Relaxed crystal structures

HfTiCoH4 (R3m), relaxed in r2SCANh:
{"group": "R3m", "cell": {"a": 4.506, "c": 10.979}, "sites": [["Hf", "3a", 0, 0, 0], ["Ti", "3a", 0, 0, 0.2493], ["Co", "3a", 0, 0, 0.7398], ["H", "3a", 0, 0, 0.6011], ["H", "9b", 0.1383, 0.8617, 0.4118]]}
